Rb4WS4 (P-43m)

This crystal was derived from Rb4MoS4 (P-43m; itself a randomly generated crystal) by replacing Mo by W.

How was it computed?
Quantum ESPRESSO relaxed the cell in PBEsol, with GBRV 1.5 ultrasoft PBEsol pseudopotentials, cutoffs of 50 Ry for the orbitals and 400 Ry for the density, and Gaussian smearing of 0.1 eV. A copy was also relaxed with the machine-learned potential PET-OMat-S.

Computing times, on virtual CPUs of a shared server
Method | k-points | One run
PBEsol (Quantum ESPRESSO) | 5×5×5 | 2.9 min on 2 CPUs
MS2 (GPAW) | 5×5×5 | not given
HSE03 (VASP) | 3×3×3 | not given
PET-OMat-S | n/a | under 1 s on 1 CPU
One run is the wall time to compute the 9-atom cell from scratch, at fixed geometry with those k-points, plus any analysis of its bands, orbitals and charges, which differs between methods.

The density of states is a broadened average over interpolated bands, and can be 20% or more from the value at the Fermi level itself. The formation energy's elemental references include the S8 molecule.

Where are the atoms?
The crystal is cubic, P-43m (No. 215), with a = 6.598 Å. Its sites are S 4e (0.300, 0.300, 0.700); Rb 4e (0.209, 0.209, 0.209); W 1b (1/2, 1/2, 1/2).

What is known of its stability?
At 0 K, PET-OMat-S finds no imaginary vibration in a supercell of 72 atoms.

What does the calculation predict?
Property | Method and value
Formation energy (eV/atom) | PBEsol gives −0.777, PET-OMat-S gives −0.807
Volume per atom (Å³) | PBEsol gives 31.92, PET-OMat-S gives 35.33
Bulk modulus (GPa) | PET-OMat-S gives 10
Density of states at E_F (states/eV per atom) | PBEsol gives 1.08

It has no band gap in PBEsol.